Relaxed structures from a DFT study of As substituting for Si at the coincidence interface of tetragonal WSi2(110) with N-terminated TiN(111)

They can include metastable forms and reference structures, such as a clean host or a free molecule. Learned potentials proposed many of the starting structures, and made any amorphous part.

A periodic cell (AsN36Si51Ti27W26), relaxed in r2SCAN with the first 30 atoms held:
141
Lattice="9.0291 0 0 4.4596 7.8509 0 0.211 0.8546 23.8092" pbc="T T T"
Ti 1.488 0.871 19.346
Ti 7.527 0.857 19.289
Ti 6.018 3.502 19.304
Ti 9.008 3.496 19.255
Ti 4.458 6.132 19.273
Ti 7.488 6.1 19.286
Ti 10.525 6.139 19.298
Ti 4.536 0.872 19.383
Ti 3.003 3.52 19.427
N 1.38 2.684 20.333
N 7.472 7.735 20.333
N 4.603 2.68 20.39
N 3.004 5.223 20.354
N 8.992 5.24 20.44
N 4.514 7.879 20.362
N 10.48 7.886 20.368
N 7.53 2.649 20.507
N 6.009 5.255 20.503
W 7.517 4.397 21.996
Si 5.136 3.008 22.128
Si 9.947 2.996 22.067
Si 9.708 5.662 22.109
Si 7.502 7.181 22.072
Si 7.518 1.8 22.158
Si 5.261 5.669 22.156
W 2.986 4.462 22.406
W 5.163 8.274 22.364
W 9.798 8.267 22.392
Si 12.005 7.001 22.517
Si 2.984 1.752 22.559
Si 8.383 4.16 0.609
W 8.421 1.565 0.736
Si 1.633 2.89 0.746
Si 6.187 2.881 0.671
W 6.145 5.474 0.735
Si 8.405 6.77 0.742
Si 1.65 0.242 0.818
Si 6.176 0.264 0.751
W 3.93 1.569 0.807
Si 3.905 4.167 0.756
W 10.645 5.479 0.813
Si 3.892 6.802 0.791
Si 2.808 0.914 3.031
Si 7.321 0.919 2.997
Si 5.042 2.214 3.033
Si 9.538 2.212 3.009
W 2.774 3.515 3.035
W 7.288 3.522 3.012
Si 5.039 4.834 2.993
Si 9.535 4.828 3.018
Si 7.261 6.124 3.001
Si 11.763 6.125 3.024
W 5.002 7.445 3.038
W 9.516 7.451 3.034
Si 1.661 0.247 5.296
Si 6.177 0.245 5.279
W 3.919 1.564 5.3
W 8.431 1.558 5.291
Si 1.657 2.869 5.297
Si 6.178 2.873 5.283
Si 3.886 4.165 5.284
Si 8.403 4.166 5.289
W 6.146 5.483 5.283
W 10.662 5.476 5.296
Si 3.884 6.794 5.295
Si 8.408 6.798 5.274
Si 5.019 4.828 7.533
Si 7.286 6.156 7.505
W 9.52 7.438 7.537
Si 2.805 0.906 7.586
Si 7.305 0.9 7.561
Si 5.04 2.203 7.582
Si 9.557 2.213 7.577
W 2.767 3.513 7.579
W 7.3 3.506 7.566
Si 9.54 4.823 7.603
Si 11.771 6.122 7.573
W 4.999 7.472 7.564
W 6.111 5.504 9.637
W 3.956 1.519 9.838
W 8.419 1.526 9.803
Si 3.929 4.161 9.826
Si 3.825 6.777 9.79
Si 8.436 6.77 9.819
Si 10.638 8.088 9.811
Si 6.174 2.843 9.85
Si 1.702 2.855 9.919
Si 8.289 4.25 9.857
W 10.638 5.486 9.873
As 6.105 8.043 10.024
Si 5.325 4.927 11.782
W 9.361 3.518 11.985
W 3.04 3.616 12.112
Si 8.166 1.181 12.171
Si 4.353 0.886 12.263
Si 10.454 6.115 12.25
N 10.28 7.79 12.968
N 4.487 2.441 13.238
N 7.646 2.553 13.195
N 9.133 5.257 13.173
N 11.861 5.401 13.224
N 1.552 2.584 13.314
N 5.988 5.237 13.315
N 7.581 7.932 13.29
N 4.373 7.962 13.294
Ti 7.552 4.329 14.234
Ti 6.028 7.07 14.257
Ti 4.444 4.336 14.369
Ti 2.948 1.781 14.455
Ti 6.024 1.803 14.453
Ti 9.127 1.788 14.539
Ti 10.557 4.347 14.511
Ti 8.939 6.954 14.484
Ti 12.066 6.963 14.452
N 4.538 0.874 15.644
N 7.519 0.885 15.622
N 6.021 3.5 15.573
N 8.994 3.536 15.642
N 4.478 6.131 15.58
N 7.473 6.105 15.57
N 1.541 0.843 15.657
N 3.039 3.51 15.677
N 10.508 6.137 15.665
Ti 7.518 2.626 16.84
Ti 6.016 5.247 16.762
Ti 8.979 5.246 16.819
Ti 1.536 2.625 16.876
Ti 4.506 2.619 16.867
Ti 2.969 5.25 16.869
Ti 4.455 7.882 16.862
Ti 7.486 7.872 16.852
Ti 10.518 7.862 16.879
N 7.483 4.38 18.049
N 5.988 6.97 18.034
N 3.023 1.758 18.107
N 6.025 1.766 18.069
N 9.028 1.762 18.064
N 4.51 4.371 18.059
N 10.515 4.377 18.067
N 8.987 6.982 18.057
N 12.007 6.987 18.099

A periodic cell (AsN36Si51Ti27W26), relaxed in r2SCAN with the first 30 atoms held:
141
Lattice="9.0291 0 0 4.4596 7.8509 0 0.211 0.8546 23.8092" pbc="T T T"
Ti 1.488 0.871 19.346
Ti 7.527 0.857 19.289
Ti 6.018 3.502 19.304
Ti 9.008 3.496 19.255
Ti 4.458 6.132 19.273
Ti 7.488 6.1 19.286
Ti 10.525 6.139 19.298
Ti 4.536 0.872 19.383
Ti 3.003 3.52 19.427
N 1.38 2.684 20.333
N 7.472 7.735 20.333
N 4.603 2.68 20.39
N 3.004 5.223 20.354
N 8.992 5.24 20.44
N 4.514 7.879 20.362
N 10.48 7.886 20.368
N 7.53 2.649 20.507
N 6.009 5.255 20.503
W 7.517 4.397 21.996
Si 5.136 3.008 22.128
Si 9.947 2.996 22.067
Si 9.708 5.662 22.109
Si 7.502 7.181 22.072
Si 7.518 1.8 22.158
Si 5.261 5.669 22.156
W 2.986 4.462 22.406
W 5.163 8.274 22.364
W 9.798 8.267 22.392
Si 12.005 7.001 22.517
Si 2.984 1.752 22.559
Si 8.381 4.161 0.609
W 8.419 1.567 0.735
Si 6.185 2.883 0.673
Si 10.66 2.892 0.746
W 6.143 5.476 0.734
Si 8.403 6.771 0.742
Si 1.648 0.243 0.818
Si 6.175 0.265 0.752
W 3.929 1.57 0.807
Si 3.903 4.169 0.757
W 10.643 5.48 0.812
Si 3.89 6.804 0.791
Si 2.806 0.917 3.03
Si 7.318 0.922 2.998
Si 5.04 2.217 3.035
Si 9.534 2.215 3.007
W 2.771 3.518 3.034
W 7.286 3.524 3.012
Si 5.036 4.836 2.994
Si 9.532 4.83 3.02
Si 7.258 6.126 3
Si 11.76 6.128 3.023
W 4.999 7.448 3.036
W 9.513 7.454 3.033
Si 6.173 0.249 5.283
Si 1.66 0.252 5.291
W 3.915 1.567 5.298
W 8.424 1.57 5.291
Si 1.653 2.872 5.295
Si 6.176 2.878 5.286
Si 3.881 4.168 5.29
Si 8.401 4.17 5.294
W 6.148 5.48 5.28
W 10.658 5.479 5.295
Si 3.88 6.797 5.29
Si 8.404 6.801 5.272
Si 5.014 4.831 7.529
Si 7.282 6.162 7.502
W 9.515 7.44 7.535
W 4.988 7.469 7.527
Si 2.791 0.905 7.591
Si 7.299 0.901 7.556
Si 5.027 2.201 7.581
Si 9.554 2.216 7.58
W 2.762 3.515 7.579
W 7.291 3.503 7.6
Si 9.543 4.827 7.605
Si 11.771 6.129 7.578
W 6.111 5.525 9.631
W 3.942 1.513 9.837
W 8.44 1.514 9.8
Si 3.869 4.228 9.803
Si 8.352 4.328 9.845
Si 3.903 6.828 9.805
Si 8.362 6.818 9.825
Si 10.643 8.024 9.803
Si 6.121 8.061 9.849
Si 1.705 2.761 9.949
W 10.638 5.498 9.877
As 6.192 2.864 10.022
Si 5.294 4.989 11.788
W 9.361 3.535 11.98
W 3.041 3.619 12.105
Si 8.216 1.171 12.164
Si 4.343 0.879 12.262
Si 10.453 6.121 12.253
N 10.27 7.789 12.977
N 4.483 2.44 13.232
N 7.658 2.541 13.186
N 9.13 5.259 13.175
N 11.858 5.407 13.228
N 1.553 2.585 13.309
N 5.989 5.241 13.317
N 7.575 7.93 13.292
N 4.389 7.954 13.301
Ti 7.548 4.322 14.234
Ti 6.031 7.07 14.26
Ti 6.025 1.801 14.438
Ti 4.447 4.333 14.368
Ti 2.946 1.784 14.454
Ti 9.127 1.791 14.546
Ti 10.558 4.348 14.506
Ti 8.94 6.951 14.485
Ti 12.065 6.964 14.457
N 4.538 0.874 15.643
N 7.519 0.886 15.62
N 6.021 3.498 15.571
N 8.995 3.538 15.641
N 4.478 6.129 15.582
N 7.472 6.104 15.573
N 1.542 0.844 15.659
N 3.038 3.51 15.676
N 10.508 6.136 15.666
Ti 7.516 2.626 16.838
Ti 6.015 5.246 16.763
Ti 8.979 5.245 16.819
Ti 1.536 2.626 16.877
Ti 4.508 2.619 16.863
Ti 2.967 5.248 16.869
Ti 4.457 7.881 16.864
Ti 7.485 7.873 16.855
Ti 10.518 7.865 16.877
N 7.483 4.379 18.049
N 5.989 6.969 18.035
N 3.024 1.758 18.106
N 6.025 1.766 18.069
N 9.028 1.762 18.063
N 4.509 4.371 18.058
N 10.515 4.377 18.068
N 8.988 6.982 18.056
N 12.007 6.987 18.099

A periodic cell (AsN36Si51Ti27W26), relaxed in r2SCAN with the first 30 atoms held:
141
Lattice="9.0291 0 0 4.4596 7.8509 0 0.211 0.8546 23.8092" pbc="T T T"
Ti 1.488 0.871 19.346
Ti 7.527 0.857 19.289
Ti 6.018 3.502 19.304
Ti 9.008 3.496 19.255
Ti 4.458 6.132 19.273
Ti 7.488 6.1 19.286
Ti 10.525 6.139 19.298
Ti 4.536 0.872 19.383
Ti 3.003 3.52 19.427
N 1.38 2.684 20.333
N 7.472 7.735 20.333
N 4.603 2.68 20.39
N 3.004 5.223 20.354
N 8.992 5.24 20.44
N 4.514 7.879 20.362
N 10.48 7.886 20.368
N 7.53 2.649 20.507
N 6.009 5.255 20.503
W 7.517 4.397 21.996
Si 5.136 3.008 22.128
Si 9.947 2.996 22.067
Si 9.708 5.662 22.109
Si 7.502 7.181 22.072
Si 7.518 1.8 22.158
Si 5.261 5.669 22.156
W 2.986 4.462 22.406
W 5.163 8.274 22.364
W 9.798 8.267 22.392
Si 12.005 7.001 22.517
Si 2.984 1.752 22.559
Si 8.38 4.161 0.607
W 8.417 1.566 0.734
Si 6.184 2.882 0.671
Si 10.659 2.891 0.745
W 6.142 5.475 0.734
Si 8.402 6.771 0.74
Si 1.647 0.242 0.817
Si 6.173 0.264 0.751
W 3.927 1.569 0.807
Si 3.902 4.168 0.755
W 10.642 5.48 0.811
Si 3.889 6.803 0.789
Si 2.804 0.915 3.029
Si 7.315 0.919 2.995
Si 5.036 2.215 3.03
Si 9.532 2.213 3.005
W 2.768 3.516 3.034
W 7.282 3.523 3.008
Si 5.032 4.835 2.991
Si 9.53 4.829 3.017
Si 7.256 6.124 3
Si 11.757 6.125 3.022
W 4.996 7.446 3.034
W 9.51 7.452 3.035
Si 1.655 0.249 5.288
Si 6.168 0.245 5.281
W 3.913 1.562 5.301
W 8.422 1.562 5.285
Si 1.65 2.871 5.291
Si 6.168 2.874 5.275
Si 3.876 4.166 5.287
Si 8.397 4.167 5.287
W 6.139 5.481 5.276
W 10.653 5.479 5.298
Si 3.874 6.793 5.288
Si 8.404 6.8 5.276
Si 7.294 0.901 7.548
Si 5.008 4.827 7.528
Si 7.268 6.149 7.489
W 4.98 7.463 7.526
Si 2.787 0.903 7.586
Si 5.028 2.201 7.586
Si 9.553 2.213 7.564
W 2.759 3.512 7.586
W 7.291 3.505 7.554
Si 9.538 4.823 7.605
Si 11.762 6.125 7.584
W 9.501 7.432 7.567
W 6.109 5.505 9.637
W 3.948 1.52 9.839
W 8.425 1.527 9.786
Si 6.16 2.851 9.843
Si 3.916 4.183 9.827
Si 8.294 4.161 9.833
Si 3.892 6.805 9.809
Si 6.051 8.081 9.836
Si 10.69 8.103 9.803
Si 1.709 2.774 9.939
W 10.642 5.493 9.884
As 8.361 6.788 9.974
Si 5.327 4.933 11.782
W 9.37 3.539 11.976
W 3.036 3.617 12.11
Si 8.206 1.19 12.157
Si 4.358 0.908 12.275
Si 10.476 6.122 12.264
N 10.28 7.796 12.975
N 4.49 2.453 13.246
N 7.658 2.554 13.192
N 9.142 5.261 13.169
N 11.873 5.405 13.228
N 1.553 2.588 13.321
N 5.991 5.238 13.316
N 7.584 7.941 13.289
N 4.384 7.967 13.294
Ti 7.552 4.329 14.24
Ti 6.033 7.076 14.252
Ti 4.449 4.339 14.376
Ti 2.948 1.787 14.462
Ti 6.034 1.807 14.451
Ti 9.129 1.793 14.544
Ti 10.561 4.352 14.511
Ti 8.943 6.958 14.482
Ti 12.072 6.972 14.457
N 4.541 0.876 15.646
N 7.523 0.889 15.623
N 6.024 3.503 15.575
N 8.998 3.541 15.644
N 4.482 6.134 15.582
N 7.475 6.109 15.571
N 1.543 0.846 15.658
N 3.04 3.514 15.679
N 10.511 6.14 15.665
Ti 7.519 2.629 16.84
Ti 8.982 5.249 16.818
Ti 6.019 5.251 16.762
Ti 1.538 2.63 16.877
Ti 4.51 2.623 16.868
Ti 2.97 5.252 16.871
Ti 4.459 7.883 16.863
Ti 7.487 7.874 16.853
Ti 10.52 7.865 16.877
N 7.485 4.381 18.05
N 5.99 6.971 18.035
N 3.025 1.759 18.107
N 6.027 1.767 18.07
N 9.029 1.763 18.065
N 4.511 4.373 18.059
N 10.517 4.379 18.068
N 8.989 6.983 18.057
N 12.007 6.989 18.1

A periodic cell (AsN36Si51Ti27W26), relaxed in r2SCAN with the first 30 atoms held:
141
Lattice="9.0291 0 0 4.4596 7.8509 0 0.211 0.8546 23.8092" pbc="T T T"
Ti 1.488 0.871 19.346
Ti 7.527 0.857 19.289
Ti 6.018 3.502 19.304
Ti 9.008 3.496 19.255
Ti 4.458 6.132 19.273
Ti 7.488 6.1 19.286
Ti 10.525 6.139 19.298
Ti 4.536 0.872 19.383
Ti 3.003 3.52 19.427
N 1.38 2.684 20.333
N 7.472 7.735 20.333
N 4.603 2.68 20.39
N 3.004 5.223 20.354
N 8.992 5.24 20.44
N 4.514 7.879 20.362
N 10.48 7.886 20.368
N 7.53 2.649 20.507
N 6.009 5.255 20.503
W 7.517 4.397 21.996
Si 5.136 3.008 22.128
Si 9.947 2.996 22.067
Si 9.708 5.662 22.109
Si 7.502 7.181 22.072
Si 7.518 1.8 22.158
Si 5.261 5.669 22.156
W 2.986 4.462 22.406
W 5.163 8.274 22.364
W 9.798 8.267 22.392
Si 12.005 7.001 22.517
Si 2.984 1.752 22.559
Si 8.381 4.16 0.608
W 8.419 1.565 0.735
Si 6.185 2.882 0.672
Si 10.661 2.89 0.745
W 6.143 5.474 0.734
Si 8.404 6.77 0.741
Si 1.648 0.242 0.818
Si 6.175 0.264 0.751
W 3.929 1.569 0.807
Si 3.903 4.168 0.756
W 10.643 5.479 0.812
Si 3.89 6.802 0.79
Si 2.806 0.915 3.03
Si 7.319 0.919 2.998
Si 5.039 2.215 3.032
Si 9.534 2.213 3.007
W 2.772 3.516 3.034
W 7.285 3.522 3.012
Si 5.036 4.835 2.993
Si 9.532 4.828 3.018
Si 7.259 6.123 2.999
Si 11.76 6.126 3.025
W 4.999 7.446 3.037
W 9.513 7.453 3.034
Si 1.661 0.249 5.288
Si 6.172 0.246 5.282
W 3.915 1.567 5.301
W 8.429 1.56 5.292
Si 1.651 2.872 5.294
Si 6.175 2.874 5.28
Si 3.88 4.167 5.286
Si 8.4 4.167 5.292
W 6.144 5.484 5.281
W 10.656 5.476 5.294
Si 3.881 6.796 5.295
Si 8.405 6.798 5.272
Si 5.013 4.825 7.524
Si 7.284 6.155 7.503
W 9.513 7.438 7.537
Si 2.795 0.905 7.584
Si 7.294 0.903 7.557
Si 5.037 2.205 7.583
Si 9.553 2.215 7.579
W 2.759 3.516 7.582
W 7.297 3.505 7.57
Si 9.537 4.826 7.614
Si 11.758 6.123 7.564
W 4.978 7.463 7.555
W 6.117 5.502 9.628
W 3.949 1.523 9.833
W 8.432 1.517 9.8
Si 3.932 4.1 9.807
Si 8.376 6.789 9.829
Si 6.185 8.078 9.835
Si 10.593 8.101 9.816
Si 1.698 2.771 9.95
Si 6.194 2.852 9.857
Si 8.309 4.274 9.858
W 10.624 5.499 9.884
As 3.91 6.811 9.921
Si 5.377 4.851 11.779
W 9.365 3.529 11.98
W 3.044 3.613 12.112
Si 8.188 1.197 12.169
Si 4.349 0.884 12.264
Si 10.449 6.12 12.257
N 10.272 7.79 12.979
N 4.487 2.436 13.242
N 7.648 2.557 13.197
N 9.134 5.256 13.178
N 11.867 5.4 13.217
N 1.557 2.587 13.314
N 6.001 5.225 13.314
N 7.578 7.93 13.29
N 4.379 7.967 13.293
Ti 7.553 4.326 14.243
Ti 6.027 7.07 14.247
Ti 4.448 4.336 14.368
Ti 12.068 6.963 14.448
Ti 2.95 1.779 14.459
Ti 6.027 1.799 14.453
Ti 9.135 1.795 14.539
Ti 10.561 4.349 14.512
Ti 8.941 6.954 14.488
N 4.538 0.873 15.646
N 7.522 0.885 15.622
N 6.022 3.498 15.576
N 8.998 3.536 15.646
N 4.481 6.13 15.576
N 7.473 6.105 15.573
N 1.542 0.841 15.657
N 3.042 3.51 15.677
N 10.511 6.137 15.665
Ti 7.52 2.626 16.84
Ti 6.017 5.246 16.762
Ti 8.983 5.245 16.82
Ti 1.537 2.626 16.877
Ti 4.509 2.619 16.866
Ti 2.971 5.25 16.868
Ti 4.457 7.881 16.861
Ti 7.487 7.871 16.854
Ti 10.518 7.861 16.879
N 7.484 4.38 18.05
N 5.988 6.97 18.034
N 3.024 1.757 18.107
N 6.027 1.765 18.069
N 9.03 1.761 18.064
N 4.511 4.371 18.059
N 10.517 4.377 18.067
N 8.988 6.981 18.057
N 12.008 6.987 18.099

A periodic cell (AsN36Si51Ti27W26), relaxed in r2SCAN with the first 30 atoms held:
141
Lattice="9.0291 0 0 4.4596 7.8509 0 0.211 0.8546 23.8092" pbc="T T T"
Ti 1.488 0.871 19.346
Ti 7.527 0.857 19.289
Ti 6.018 3.502 19.304
Ti 9.008 3.496 19.255
Ti 4.458 6.132 19.273
Ti 7.488 6.1 19.286
Ti 10.525 6.139 19.298
Ti 4.536 0.872 19.383
Ti 3.003 3.52 19.427
N 1.38 2.684 20.333
N 7.472 7.735 20.333
N 4.603 2.68 20.39
N 3.004 5.223 20.354
N 8.992 5.24 20.44
N 4.514 7.879 20.362
N 10.48 7.886 20.368
N 7.53 2.649 20.507
N 6.009 5.255 20.503
W 7.517 4.397 21.996
Si 5.136 3.008 22.128
Si 9.947 2.996 22.067
Si 9.708 5.662 22.109
Si 7.502 7.181 22.072
Si 7.518 1.8 22.158
Si 5.261 5.669 22.156
W 2.986 4.462 22.406
W 5.163 8.274 22.364
W 9.798 8.267 22.392
Si 12.005 7.001 22.517
Si 2.984 1.752 22.559
Si 8.377 4.165 0.607
W 8.415 1.57 0.733
Si 6.181 2.886 0.671
Si 10.656 2.894 0.744
W 6.139 5.479 0.734
Si 8.4 6.775 0.74
Si 1.644 0.247 0.816
Si 6.171 0.268 0.75
W 3.925 1.573 0.806
Si 3.899 4.172 0.756
W 10.639 5.483 0.81
Si 3.886 6.807 0.789
Si 2.798 0.922 3.027
Si 7.311 0.927 2.995
Si 5.032 2.222 3.031
Si 9.527 2.22 3.005
W 2.764 3.523 3.032
W 7.277 3.529 3.009
Si 5.028 4.842 2.992
Si 9.525 4.835 3.017
Si 7.251 6.131 2.998
Si 11.753 6.133 3.019
W 4.992 7.453 3.034
W 9.505 7.459 3.031
Si 1.648 0.259 5.288
Si 6.163 0.255 5.277
W 3.904 1.576 5.298
W 8.413 1.575 5.285
Si 1.642 2.881 5.294
Si 6.163 2.885 5.281
Si 3.87 4.177 5.283
Si 8.387 4.175 5.286
W 6.134 5.489 5.276
W 10.647 5.487 5.291
Si 3.869 6.805 5.289
Si 8.394 6.809 5.27
Si 5 4.841 7.527
Si 7.263 6.173 7.495
W 9.502 7.448 7.537
W 4.972 7.477 7.526
Si 2.779 0.916 7.583
Si 7.288 0.915 7.554
Si 5.02 2.217 7.577
Si 9.539 2.223 7.573
W 2.746 3.527 7.584
W 7.29 3.522 7.578
Si 9.54 4.846 7.574
Si 11.758 6.139 7.58
W 6.085 5.527 9.625
W 3.935 1.532 9.829
W 8.42 1.512 9.795
Si 6.117 2.813 9.84
Si 3.892 4.197 9.823
Si 3.87 6.826 9.814
Si 8.358 6.867 9.82
Si 6.088 8.058 9.846
Si 10.634 8.076 9.806
Si 1.715 2.747 9.94
W 10.626 5.516 9.874
As 8.242 4.302 9.967
Si 5.309 4.959 11.779
W 9.408 3.513 11.987
W 3.04 3.614 12.114
Si 8.209 1.177 12.162
Si 4.346 0.893 12.26
Si 10.459 6.127 12.251
N 10.275 7.795 12.97
N 4.489 2.443 13.241
N 7.67 2.543 13.195
N 9.146 5.252 13.172
N 11.872 5.405 13.221
N 1.564 2.569 13.34
N 5.995 5.229 13.31
N 7.582 7.931 13.29
N 4.389 7.956 13.299
Ti 7.554 4.32 14.24
Ti 6.038 7.066 14.251
Ti 6.03 1.801 14.443
Ti 4.457 4.33 14.38
Ti 2.952 1.78 14.47
Ti 10.566 4.344 14.501
Ti 8.946 6.952 14.482
Ti 12.074 6.959 14.455
Ti 9.121 1.775 14.561
N 4.545 0.869 15.647
N 7.522 0.882 15.623
N 6.028 3.496 15.573
N 9.002 3.535 15.644
N 4.484 6.128 15.582
N 7.478 6.103 15.569
N 1.546 0.841 15.662
N 3.041 3.508 15.681
N 10.514 6.133 15.665
Ti 7.518 2.626 16.84
Ti 6.021 5.245 16.761
Ti 8.985 5.245 16.818
Ti 1.542 2.625 16.882
Ti 4.515 2.619 16.867
Ti 2.971 5.246 16.872
Ti 4.464 7.876 16.865
Ti 7.488 7.867 16.854
Ti 10.526 7.865 16.875
N 7.487 4.38 18.049
N 5.992 6.968 18.037
N 3.027 1.756 18.108
N 6.028 1.765 18.071
N 9.03 1.76 18.065
N 4.512 4.37 18.059
N 10.518 4.376 18.068
N 8.992 6.98 18.056
N 12.007 6.986 18.1

A periodic cell (AsN36Si51Ti27W26), relaxed in r2SCAN with the first 30 atoms held:
141
Lattice="9.0291 0 0 4.4596 7.8509 0 0.211 0.8546 23.8092" pbc="T T T"
Ti 1.488 0.871 19.346
Ti 7.527 0.857 19.289
Ti 6.018 3.502 19.304
Ti 9.008 3.496 19.255
Ti 4.458 6.132 19.273
Ti 7.488 6.1 19.286
Ti 10.525 6.139 19.298
Ti 4.536 0.872 19.383
Ti 3.003 3.52 19.427
N 1.38 2.684 20.333
N 7.472 7.735 20.333
N 4.603 2.68 20.39
N 3.004 5.223 20.354
N 8.992 5.24 20.44
N 4.514 7.879 20.362
N 10.48 7.886 20.368
N 7.53 2.649 20.507
N 6.009 5.255 20.503
W 7.517 4.397 21.996
Si 5.136 3.008 22.128
Si 9.947 2.996 22.067
Si 9.708 5.662 22.109
Si 7.502 7.181 22.072
Si 7.518 1.8 22.158
Si 5.261 5.669 22.156
W 2.986 4.462 22.406
W 5.163 8.274 22.364
W 9.798 8.267 22.392
Si 12.005 7.001 22.517
Si 2.984 1.752 22.559
Si 8.382 4.162 0.607
Si 6.176 0.266 0.749
W 8.42 1.568 0.733
Si 6.186 2.884 0.67
Si 10.662 2.892 0.743
W 6.144 5.477 0.732
Si 8.405 6.772 0.741
Si 1.649 0.244 0.816
W 3.93 1.571 0.805
Si 3.904 4.17 0.755
W 10.644 5.481 0.811
Si 3.891 6.804 0.789
Si 2.808 0.919 3.027
Si 7.32 0.923 2.995
Si 5.041 2.218 3.03
Si 9.537 2.217 3.002
W 2.774 3.52 3.033
W 7.287 3.526 3.007
Si 5.038 4.838 2.99
Si 9.534 4.832 3.017
Si 7.26 6.128 2.997
Si 11.761 6.13 3.021
W 5.001 7.449 3.033
W 9.514 7.456 3.032
Si 6.172 0.249 5.279
Si 1.662 0.256 5.287
W 3.918 1.569 5.299
W 8.43 1.569 5.279
Si 1.655 2.877 5.292
Si 6.176 2.88 5.276
Si 3.882 4.173 5.281
Si 8.404 4.172 5.287
W 6.147 5.486 5.277
W 10.658 5.484 5.295
Si 3.882 6.8 5.287
Si 8.405 6.803 5.264
Si 7.314 0.915 7.522
Si 5.015 4.835 7.521
Si 7.287 6.164 7.498
W 4.989 7.475 7.524
Si 2.799 0.909 7.589
Si 5.036 2.221 7.581
Si 9.558 2.222 7.573
W 2.76 3.521 7.582
W 7.3 3.51 7.56
Si 9.542 4.832 7.61
Si 11.777 6.128 7.576
W 9.526 7.448 7.551
W 6.115 5.514 9.623
W 3.951 1.526 9.834
W 8.441 1.526 9.796
Si 3.901 4.183 9.813
Si 3.947 6.801 9.825
Si 8.312 6.781 9.836
Si 6.114 8.067 9.839
Si 1.701 2.761 9.943
Si 6.176 2.932 9.87
Si 8.308 4.265 9.85
W 10.629 5.503 9.883
As 10.634 8.08 9.856
Si 5.332 4.926 11.773
W 9.369 3.526 11.975
W 3.039 3.614 12.111
Si 8.22 1.184 12.162
Si 4.333 0.88 12.277
Si 10.444 6.105 12.267
N 10.257 7.779 12.975
N 4.48 2.437 13.243
N 7.659 2.545 13.195
N 9.128 5.246 13.182
N 11.863 5.396 13.226
N 1.553 2.583 13.317
N 5.99 5.23 13.312
N 7.568 7.927 13.298
N 4.385 7.957 13.301
Ti 7.545 4.319 14.236
Ti 6.026 7.065 14.255
Ti 6.027 1.799 14.445
Ti 4.446 4.331 14.373
Ti 2.944 1.779 14.465
Ti 9.129 1.788 14.549
Ti 10.556 4.342 14.515
Ti 8.939 6.953 14.494
Ti 12.066 6.961 14.455
N 4.537 0.871 15.647
N 7.518 0.882 15.622
N 6.021 3.496 15.573
N 8.995 3.535 15.646
N 4.478 6.127 15.58
N 7.47 6.101 15.575
N 1.54 0.84 15.663
N 3.038 3.508 15.68
N 10.509 6.134 15.666
Ti 7.517 2.624 16.839
Ti 6.015 5.243 16.763
Ti 8.98 5.243 16.82
Ti 1.537 2.624 16.881
Ti 4.509 2.616 16.866
Ti 2.968 5.248 16.871
Ti 4.457 7.879 16.864
Ti 7.484 7.869 16.857
Ti 10.517 7.861 16.879
N 5.988 6.968 18.036
N 3.024 1.756 18.109
N 6.026 1.765 18.07
N 9.028 1.761 18.065
N 4.51 4.369 18.059
N 7.483 4.378 18.05
N 10.516 4.376 18.069
N 8.988 6.98 18.058
N 12.006 6.986 18.1
